Relaxed structures from a DFT study of S at the Σ9 (114)[1-10] symmetric tilt grain boundary in fcc Rh

They can include metastable forms and reference structures, such as a clean host or a free molecule. Learned potentials proposed many of the starting structures, and made any amorphous part.

A slab (216 Rh and 1 S atoms, net moment 4.2 μB), relaxed in r2SCAN with the first 32 atoms held:
217
Lattice="10.7498 0 0 5.3749 11.4019 0 0 0 37.09" pbc="T T F"
Rh 3.36 7.096 17.914
Rh 6.048 7.096 17.914
Rh 8.735 7.096 17.914
Rh 11.423 7.096 17.914
Rh 2.017 0.627 18.522
Rh 4.704 0.627 18.522
Rh 7.391 0.627 18.522
Rh 10.079 0.627 18.522
Rh 4.704 5.004 19.015
Rh 7.391 5.004 19.015
Rh 10.079 5.004 19.015
Rh 12.767 5.004 19.015
Rh 4.704 8.548 19.587
Rh 7.391 8.548 19.587
Rh 10.079 8.548 19.587
Rh 12.767 8.548 19.587
Rh 3.36 2.859 19.709
Rh 6.048 2.859 19.709
Rh 8.735 2.859 19.709
Rh 11.423 2.859 19.709
Rh 6.048 10.693 20.263
Rh 8.735 10.693 20.263
Rh 11.423 10.693 20.263
Rh 14.11 10.693 20.263
Rh 3.36 6.315 20.772
Rh 6.048 6.315 20.772
Rh 8.735 6.315 20.772
Rh 11.423 6.315 20.772
Rh 2.017 1.376 21.355
Rh 4.704 1.376 21.355
Rh 7.391 1.376 21.355
Rh 10.079 1.376 21.355
Rh 3.361 5.947 6.499
Rh 6.048 5.947 6.499
Rh 8.736 5.947 6.499
Rh 11.423 5.947 6.499
Rh 3.361 3.239 7.384
Rh 6.048 3.239 7.384
Rh 8.735 3.239 7.384
Rh 11.423 3.239 7.384
Rh 4.704 7.884 7.696
Rh 7.391 7.884 7.696
Rh 10.079 7.884 7.696
Rh 12.766 7.884 7.696
Rh 2.017 0.886 7.955
Rh 4.704 0.885 7.955
Rh 7.392 0.886 7.955
Rh 10.079 0.885 7.955
Rh 4.705 5.325 8.582
Rh 7.392 5.326 8.582
Rh 10.079 5.325 8.582
Rh 12.767 5.325 8.582
Rh 6.048 9.922 8.886
Rh 8.736 9.922 8.886
Rh 11.423 9.922 8.886
Rh 14.111 9.922 8.886
Rh 2.017 2.855 9.573
Rh 4.705 2.854 9.573
Rh 7.392 2.855 9.573
Rh 10.079 2.855 9.573
Rh 6.048 7.318 9.898
Rh 8.736 7.318 9.898
Rh 11.423 7.319 9.898
Rh 14.111 7.319 9.898
Rh 2.017 0.31 10.415
Rh 4.705 0.31 10.415
Rh 7.392 0.31 10.415
Rh 10.079 0.31 10.415
Rh 3.361 4.776 10.811
Rh 6.048 4.776 10.811
Rh 8.736 4.776 10.811
Rh 11.423 4.776 10.811
Rh 4.705 9.212 11.216
Rh 7.393 9.212 11.216
Rh 10.08 9.212 11.216
Rh 12.767 9.212 11.216
Rh 3.361 2.223 11.753
Rh 6.048 2.223 11.753
Rh 8.736 2.223 11.753
Rh 11.423 2.223 11.753
Rh 4.704 6.691 12.119
Rh 7.392 6.691 12.119
Rh 10.079 6.691 12.119
Rh 12.767 6.691 12.119
Rh 6.048 11.081 12.633
Rh 8.736 11.081 12.633
Rh 11.423 11.081 12.633
Rh 14.11 11.081 12.633
Rh 2.017 4.149 13.041
Rh 4.705 4.149 13.04
Rh 7.392 4.149 13.041
Rh 10.079 4.149 13.04
Rh 6.048 8.592 13.503
Rh 8.736 8.592 13.503
Rh 11.423 8.592 13.503
Rh 14.111 8.592 13.503
Rh 2.017 1.558 13.975
Rh 4.704 1.558 13.975
Rh 7.392 1.558 13.975
Rh 10.079 1.558 13.975
Rh 3.36 6.081 14.351
Rh 6.047 6.081 14.351
Rh 8.735 6.081 14.351
Rh 11.422 6.081 14.351
Rh 7.392 10.46 14.944
Rh 10.08 10.46 14.944
Rh 12.767 10.46 14.944
Rh 15.455 10.46 14.944
Rh 3.361 3.476 15.217
Rh 6.048 3.476 15.217
Rh 8.735 3.476 15.217
Rh 11.423 3.476 15.217
Rh 4.704 7.988 15.782
Rh 7.391 7.988 15.782
Rh 10.079 7.988 15.782
Rh 12.766 7.989 15.783
Rh 0.673 0.943 16.234
Rh 3.36 0.943 16.233
Rh 6.048 0.943 16.233
Rh 8.736 0.943 16.234
Rh 4.704 5.369 16.479
Rh 7.391 5.369 16.478
Rh 10.079 5.369 16.479
Rh 12.766 5.369 16.478
Rh 2.017 2.935 17.415
Rh 4.704 2.934 17.415
Rh 7.392 2.934 17.414
Rh 10.079 2.934 17.415
Rh 6.048 9.836 17.381
Rh 8.735 9.837 17.38
Rh 11.422 9.837 17.382
Rh 14.11 9.837 17.382
Rh 2.016 4.139 21.918
Rh 4.701 4.14 21.92
Rh 7.391 4.138 21.923
Rh 10.08 4.14 21.92
Rh 6.047 8.63 21.876
Rh 8.735 8.63 21.876
Rh 11.423 8.629 21.876
Rh 14.109 8.628 21.876
Rh 6.047 11.062 22.809
Rh 8.735 11.062 22.809
Rh 11.422 11.06 22.809
Rh 14.11 11.061 22.809
Rh 12.766 6.649 23.069
Rh 4.704 6.652 23.068
Rh 7.391 6.655 23.068
Rh 10.079 6.652 23.069
Rh 3.359 2.28 23.474
Rh 6.046 2.273 23.473
Rh 8.737 2.273 23.473
Rh 11.424 2.28 23.474
Rh 4.704 9.17 24.079
Rh 7.391 9.172 24.079
Rh 10.078 9.17 24.078
Rh 12.766 9.169 24.078
Rh 6.053 4.749 24.328
Rh 8.729 4.749 24.328
Rh 3.364 4.754 24.349
Rh 11.419 4.754 24.349
Rh 2.016 0.362 24.932
Rh 4.703 0.361 24.935
Rh 7.391 0.359 24.936
Rh 10.079 0.361 24.935
Rh 6.047 7.268 25.344
Rh 8.735 7.269 25.344
Rh 11.424 7.272 25.347
Rh 14.109 7.272 25.347
Rh 7.391 2.873 25.749
Rh 2.017 2.874 25.758
Rh 4.708 2.878 25.751
Rh 10.074 2.877 25.751
Rh 6.047 9.839 26.279
Rh 8.735 9.839 26.279
Rh 11.422 9.839 26.281
Rh 14.11 9.838 26.281
Rh 4.705 5.375 26.623
Rh 7.391 5.369 26.617
Rh 10.077 5.375 26.624
Rh 12.766 5.371 26.613
Rh 0.678 0.973 27.139
Rh 3.355 0.973 27.139
Rh 6.045 0.957 27.145
Rh 8.737 0.957 27.145
Rh 4.706 7.889 27.576
Rh 7.391 7.881 27.577
Rh 10.075 7.889 27.576
Rh 12.765 7.897 27.56
Rh 3.36 3.481 27.993
Rh 6.046 3.463 27.975
Rh 8.736 3.463 27.975
Rh 11.422 3.481 27.993
Rh 7.392 10.471 28.473
Rh 10.076 10.468 28.473
Rh 12.766 10.471 28.479
Rh 15.457 10.468 28.474
Rh 3.389 6.015 28.943
Rh 6.054 6.027 28.917
Rh 8.728 6.027 28.918
Rh 11.393 6.015 28.942
Rh 2.018 1.629 29.423
Rh 4.703 1.62 29.421
Rh 7.392 1.624 29.424
Rh 10.081 1.62 29.421
Rh 6.056 8.579 29.727
Rh 8.728 8.579 29.727
Rh 11.408 8.583 29.796
Rh 14.124 8.583 29.795
Rh 4.742 4.102 30.121
Rh 7.391 4.127 30.102
Rh 10.041 4.103 30.121
Rh 2.016 4.083 30.154
S 12.767 6.88 30.628
Rh 6.048 11.113 30.589
Rh 8.735 11.112 30.59
Rh 11.415 11.131 30.595
Rh 14.117 11.131 30.595

A slab (215 Rh and 1 S atoms, net moment 5.2 μB), relaxed in r2SCAN with the first 32 atoms held:
216
Lattice="10.7498 0 0 5.3749 11.4019 0 0 0 37.09" pbc="T T F"
Rh 3.36 7.096 17.914
Rh 6.048 7.096 17.914
Rh 8.735 7.096 17.914
Rh 11.423 7.096 17.914
Rh 2.017 0.627 18.522
Rh 4.704 0.627 18.522
Rh 7.391 0.627 18.522
Rh 10.079 0.627 18.522
Rh 4.704 5.004 19.015
Rh 7.391 5.004 19.015
Rh 10.079 5.004 19.015
Rh 12.767 5.004 19.015
Rh 4.704 8.548 19.587
Rh 7.391 8.548 19.587
Rh 10.079 8.548 19.587
Rh 12.767 8.548 19.587
Rh 3.36 2.859 19.709
Rh 6.048 2.859 19.709
Rh 8.735 2.859 19.709
Rh 11.423 2.859 19.709
Rh 6.048 10.693 20.263
Rh 8.735 10.693 20.263
Rh 11.423 10.693 20.263
Rh 14.11 10.693 20.263
Rh 3.36 6.315 20.772
Rh 6.048 6.315 20.772
Rh 8.735 6.315 20.772
Rh 11.423 6.315 20.772
Rh 2.017 1.376 21.355
Rh 4.704 1.376 21.355
Rh 7.391 1.376 21.355
Rh 10.079 1.376 21.355
Rh 3.357 6.002 6.5
Rh 6.045 5.964 6.498
Rh 8.734 6.001 6.5
Rh 11.421 6.084 6.51
Rh 3.458 3.337 7.337
Rh 8.632 3.331 7.337
Rh 6.045 3.261 7.381
S 11.418 2.355 7.516
Rh 4.709 7.907 7.709
Rh 7.381 7.907 7.709
Rh 10.065 7.927 7.708
Rh 12.773 7.928 7.709
Rh 2.111 0.661 7.953
Rh 9.972 0.665 7.954
Rh 4.712 0.868 7.974
Rh 7.372 0.867 7.973
Rh 4.698 5.35 8.591
Rh 7.393 5.348 8.59
Rh 10.08 5.377 8.573
Rh 12.76 5.376 8.573
Rh 6.045 9.89 8.914
Rh 8.759 9.887 8.934
Rh 11.419 9.932 8.915
Rh 14.08 9.886 8.935
Rh 2 2.874 9.454
Rh 10.09 2.875 9.456
Rh 4.685 2.855 9.567
Rh 7.405 2.854 9.568
Rh 6.046 7.317 9.908
Rh 8.728 7.322 9.915
Rh 11.42 7.335 9.905
Rh 14.113 7.322 9.915
Rh 4.7 0.315 10.435
Rh 7.389 0.316 10.435
Rh 2.016 0.308 10.451
Rh 10.073 0.307 10.451
Rh 3.345 4.768 10.8
Rh 6.045 4.768 10.805
Rh 8.745 4.768 10.801
Rh 11.42 4.778 10.782
Rh 4.697 9.2 11.234
Rh 7.395 9.2 11.233
Rh 10.08 9.213 11.241
Rh 12.762 9.213 11.24
Rh 3.353 2.228 11.745
Rh 6.045 2.23 11.745
Rh 8.737 2.229 11.745
Rh 11.419 2.229 11.706
Rh 4.7 6.681 12.123
Rh 7.391 6.681 12.123
Rh 10.08 6.684 12.12
Rh 12.761 6.684 12.12
Rh 6.045 11.078 12.642
Rh 8.73 11.079 12.646
Rh 11.42 11.085 12.648
Rh 14.11 11.079 12.646
Rh 2.011 4.146 13.03
Rh 4.7 4.149 13.035
Rh 7.391 4.148 13.035
Rh 10.08 4.146 13.03
Rh 6.047 8.585 13.51
Rh 8.736 8.586 13.517
Rh 11.421 8.59 13.514
Rh 14.106 8.586 13.516
Rh 2.008 1.567 13.962
Rh 4.695 1.565 13.967
Rh 7.395 1.565 13.967
Rh 10.082 1.567 13.962
Rh 3.357 6.078 14.352
Rh 6.045 6.078 14.353
Rh 8.734 6.078 14.352
Rh 11.42 6.077 14.351
Rh 7.39 10.461 14.945
Rh 15.454 10.461 14.945
Rh 10.077 10.459 14.951
Rh 12.767 10.46 14.952
Rh 3.356 3.479 15.215
Rh 6.046 3.478 15.214
Rh 8.736 3.479 15.215
Rh 11.421 3.479 15.214
Rh 4.702 7.987 15.787
Rh 7.391 7.988 15.787
Rh 10.078 7.988 15.789
Rh 12.764 7.988 15.789
Rh 0.672 0.947 16.231
Rh 3.357 0.947 16.231
Rh 6.046 0.949 16.22
Rh 8.736 0.947 16.231
Rh 4.703 5.367 16.479
Rh 7.389 5.368 16.479
Rh 10.078 5.369 16.48
Rh 12.765 5.369 16.48
Rh 2.015 2.935 17.414
Rh 4.703 2.935 17.412
Rh 7.391 2.935 17.412
Rh 10.078 2.935 17.414
Rh 6.046 9.839 17.38
Rh 8.734 9.84 17.385
Rh 11.421 9.842 17.386
Rh 14.109 9.839 17.384
Rh 2.016 4.139 21.918
Rh 4.703 4.139 21.917
Rh 7.391 4.139 21.918
Rh 10.078 4.14 21.919
Rh 6.048 8.629 21.876
Rh 8.735 8.629 21.875
Rh 11.423 8.629 21.875
Rh 14.11 8.629 21.876
Rh 6.047 11.062 22.809
Rh 8.735 11.062 22.809
Rh 11.422 11.062 22.809
Rh 14.109 11.062 22.809
Rh 4.704 6.648 23.067
Rh 7.391 6.648 23.067
Rh 10.078 6.649 23.067
Rh 12.766 6.648 23.067
Rh 3.36 2.279 23.473
Rh 6.047 2.279 23.474
Rh 8.735 2.279 23.473
Rh 11.422 2.279 23.473
Rh 4.704 9.17 24.077
Rh 7.391 9.17 24.077
Rh 10.079 9.17 24.077
Rh 12.766 9.17 24.077
Rh 3.36 4.753 24.35
Rh 6.048 4.753 24.35
Rh 8.735 4.753 24.35
Rh 11.423 4.753 24.35
Rh 2.017 0.363 24.935
Rh 4.704 0.363 24.935
Rh 7.391 0.363 24.935
Rh 10.079 0.363 24.935
Rh 6.048 7.27 25.341
Rh 8.735 7.27 25.341
Rh 11.422 7.27 25.341
Rh 14.11 7.27 25.341
Rh 2.016 2.875 25.753
Rh 4.704 2.875 25.753
Rh 7.391 2.875 25.753
Rh 10.079 2.875 25.753
Rh 6.048 9.843 26.273
Rh 8.735 9.843 26.273
Rh 11.422 9.843 26.273
Rh 14.11 9.843 26.273
Rh 4.704 5.375 26.63
Rh 7.391 5.375 26.63
Rh 10.078 5.375 26.63
Rh 12.766 5.375 26.63
Rh 0.673 0.959 27.148
Rh 3.36 0.959 27.148
Rh 6.048 0.959 27.148
Rh 8.735 0.959 27.148
Rh 4.703 7.888 27.569
Rh 7.39 7.888 27.569
Rh 10.078 7.888 27.569
Rh 12.765 7.888 27.569
Rh 3.36 3.464 27.984
Rh 6.047 3.464 27.984
Rh 8.735 3.464 27.984
Rh 11.422 3.464 27.984
Rh 7.392 10.46 28.474
Rh 10.079 10.46 28.474
Rh 12.767 10.46 28.474
Rh 15.454 10.46 28.474
Rh 3.36 6.038 28.925
Rh 6.048 6.038 28.925
Rh 8.735 6.038 28.925
Rh 11.423 6.038 28.925
Rh 2.017 1.624 29.427
Rh 4.705 1.624 29.427
Rh 7.392 1.624 29.427
Rh 10.08 1.624 29.427
Rh 6.048 8.569 29.725
Rh 8.736 8.569 29.725
Rh 11.423 8.569 29.725
Rh 14.11 8.569 29.725
Rh 2.017 4.143 30.102
Rh 4.704 4.142 30.102
Rh 7.391 4.142 30.102
Rh 10.079 4.143 30.102
Rh 6.048 11.108 30.59
Rh 8.735 11.108 30.59
Rh 11.423 11.108 30.59
Rh 14.11 11.108 30.59

A slab (215 Rh and 1 S atoms, net moment 3.3 μB), relaxed in r2SCAN with the first 32 atoms held:
216
Lattice="10.7498 0 0 5.3749 11.4019 0 0 0 37.09" pbc="T T F"
Rh 3.36 7.096 17.914
Rh 6.048 7.096 17.914
Rh 8.735 7.096 17.914
Rh 11.423 7.096 17.914
Rh 2.017 0.627 18.522
Rh 4.704 0.627 18.522
Rh 7.391 0.627 18.522
Rh 10.079 0.627 18.522
Rh 4.704 5.004 19.015
Rh 7.391 5.004 19.015
Rh 10.079 5.004 19.015
Rh 12.767 5.004 19.015
Rh 4.704 8.548 19.587
Rh 7.391 8.548 19.587
Rh 10.079 8.548 19.587
Rh 12.767 8.548 19.587
Rh 3.36 2.859 19.709
Rh 6.048 2.859 19.709
Rh 8.735 2.859 19.709
Rh 11.423 2.859 19.709
Rh 6.048 10.693 20.263
Rh 8.735 10.693 20.263
Rh 11.423 10.693 20.263
Rh 14.11 10.693 20.263
Rh 3.36 6.315 20.772
Rh 6.048 6.315 20.772
Rh 8.735 6.315 20.772
Rh 11.423 6.315 20.772
Rh 2.017 1.376 21.355
Rh 4.704 1.376 21.355
Rh 7.391 1.376 21.355
Rh 10.079 1.376 21.355
Rh 3.354 5.992 6.517
Rh 6.048 5.973 6.508
Rh 8.743 5.993 6.517
Rh 11.423 6.081 6.521
Rh 6.048 3.248 7.392
Rh 3.423 3.266 7.393
Rh 8.672 3.26 7.394
Rh 4.712 7.913 7.71
Rh 7.382 7.913 7.71
Rh 10.07 7.925 7.716
Rh 12.775 7.925 7.716
Rh 2.006 0.789 8.013
Rh 10.081 0.791 8.013
Rh 4.689 0.886 7.966
Rh 7.398 0.885 7.967
Rh 4.699 5.343 8.59
Rh 7.398 5.342 8.589
Rh 10.093 5.298 8.554
Rh 12.753 5.297 8.555
Rh 6.048 9.916 8.91
Rh 8.736 9.941 8.9
Rh 11.423 9.931 8.902
Rh 14.11 9.939 8.902
Rh 1.978 2.847 9.502
Rh 10.119 2.847 9.502
Rh 4.695 2.857 9.578
Rh 7.401 2.857 9.578
Rh 6.048 7.311 9.907
Rh 8.738 7.33 9.9
Rh 11.423 7.315 9.895
Rh 14.108 7.331 9.9
Rh 4.703 0.316 10.431
Rh 7.394 0.316 10.432
Rh 2.013 0.316 10.452
Rh 10.084 0.316 10.451
Rh 3.345 4.769 10.795
Rh 6.048 4.773 10.805
Rh 8.751 4.769 10.795
Rh 11.423 4.761 10.775
Rh 4.701 9.201 11.232
Rh 7.396 9.201 11.232
Rh 10.083 9.213 11.224
Rh 12.764 9.214 11.224
Rh 6.048 2.231 11.748
Rh 11.423 2.235 11.736
Rh 3.358 2.229 11.751
Rh 8.738 2.229 11.751
Rh 4.701 6.683 12.117
Rh 7.395 6.682 12.117
Rh 10.082 6.688 12.115
Rh 12.763 6.688 12.115
Rh 6.048 11.075 12.643
Rh 8.735 11.078 12.644
Rh 11.423 11.083 12.642
Rh 14.111 11.077 12.644
Rh 2.015 4.151 13.034
Rh 4.703 4.153 13.035
Rh 7.394 4.152 13.036
Rh 10.082 4.151 13.034
Rh 6.048 8.586 13.508
Rh 8.739 8.588 13.509
Rh 11.423 8.59 13.509
Rh 14.108 8.588 13.509
Rh 2.013 1.56 13.973
Rh 4.695 1.565 13.965
Rh 7.401 1.565 13.964
Rh 10.083 1.56 13.973
Rh 11.422 6.078 14.349
Rh 3.359 6.081 14.35
Rh 6.048 6.08 14.353
Rh 8.736 6.08 14.35
Rh 7.394 10.458 14.951
Rh 10.081 10.46 14.951
Rh 12.766 10.46 14.951
Rh 15.454 10.458 14.951
Rh 3.358 3.479 15.215
Rh 6.048 3.476 15.213
Rh 8.738 3.479 15.215
Rh 11.423 3.477 15.215
Rh 4.704 7.986 15.785
Rh 7.392 7.987 15.785
Rh 10.079 7.987 15.784
Rh 12.766 7.987 15.785
Rh 0.673 0.944 16.235
Rh 3.361 0.945 16.233
Rh 6.048 0.947 16.223
Rh 8.735 0.945 16.233
Rh 4.704 5.368 16.478
Rh 7.391 5.368 16.478
Rh 10.079 5.37 16.478
Rh 12.765 5.37 16.478
Rh 2.017 2.935 17.414
Rh 4.704 2.935 17.412
Rh 7.392 2.935 17.411
Rh 10.079 2.935 17.414
Rh 6.047 9.837 17.381
Rh 8.735 9.836 17.387
Rh 11.422 9.84 17.38
Rh 14.109 9.836 17.387
Rh 2.017 4.137 21.919
Rh 4.703 4.139 21.916
Rh 7.391 4.139 21.918
Rh 10.078 4.137 21.919
Rh 6.048 8.629 21.875
Rh 8.735 8.628 21.876
Rh 11.422 8.627 21.876
Rh 14.11 8.628 21.875
Rh 6.047 11.061 22.81
Rh 8.733 11.06 22.808
Rh 11.422 11.061 22.806
Rh 14.111 11.061 22.808
Rh 4.704 6.647 23.068
Rh 7.391 6.647 23.067
Rh 10.079 6.646 23.067
Rh 12.766 6.645 23.067
Rh 3.359 2.281 23.474
Rh 6.047 2.283 23.473
Rh 8.736 2.281 23.474
Rh 11.422 2.276 23.477
Rh 4.704 9.171 24.078
Rh 7.39 9.171 24.078
Rh 10.077 9.166 24.076
Rh 12.767 9.167 24.076
Rh 3.362 4.752 24.352
Rh 6.048 4.753 24.356
Rh 8.734 4.752 24.352
Rh 11.423 4.751 24.351
Rh 2.02 0.363 24.934
Rh 4.713 0.362 24.924
Rh 7.383 0.362 24.924
Rh 10.075 0.363 24.934
Rh 6.047 7.266 25.339
Rh 8.734 7.269 25.341
Rh 11.423 7.267 25.34
Rh 14.111 7.269 25.34
Rh 2.018 2.874 25.758
Rh 4.704 2.871 25.756
Rh 7.39 2.871 25.756
Rh 10.077 2.874 25.758
Rh 6.048 9.842 26.277
Rh 8.736 9.848 26.271
Rh 11.422 9.84 26.269
Rh 14.108 9.847 26.271
Rh 4.702 5.37 26.638
Rh 7.393 5.371 26.638
Rh 10.078 5.373 26.637
Rh 12.766 5.373 26.637
Rh 0.673 0.956 27.138
Rh 3.362 0.963 27.147
Rh 6.047 0.953 27.143
Rh 8.734 0.962 27.147
Rh 4.708 7.9 27.56
Rh 7.385 7.899 27.56
Rh 10.076 7.887 27.566
Rh 12.767 7.887 27.566
Rh 3.36 3.464 27.995
Rh 6.047 3.456 27.994
Rh 8.734 3.464 27.995
Rh 11.422 3.464 27.967
Rh 7.394 10.477 28.483
Rh 10.078 10.458 28.466
Rh 12.767 10.458 28.465
Rh 15.452 10.477 28.483
Rh 6.048 6.047 28.926
Rh 11.423 6.049 28.923
Rh 3.368 6.054 28.924
Rh 8.728 6.054 28.924
Rh 4.712 1.61 29.428
Rh 7.384 1.609 29.428
Rh 2.039 1.594 29.461
Rh 10.057 1.594 29.46
Rh 6.048 8.57 29.721
Rh 8.735 8.565 29.721
Rh 11.423 8.567 29.721
Rh 14.111 8.565 29.721
Rh 2.027 4.17 30.134
Rh 4.712 4.152 30.103
Rh 7.384 4.153 30.102
Rh 10.069 4.169 30.135
Rh 6.048 11.016 30.637
Rh 8.772 11.057 30.609
Rh 11.423 11.085 30.591
Rh 14.073 11.058 30.609
S 11.423 2.529 31.119
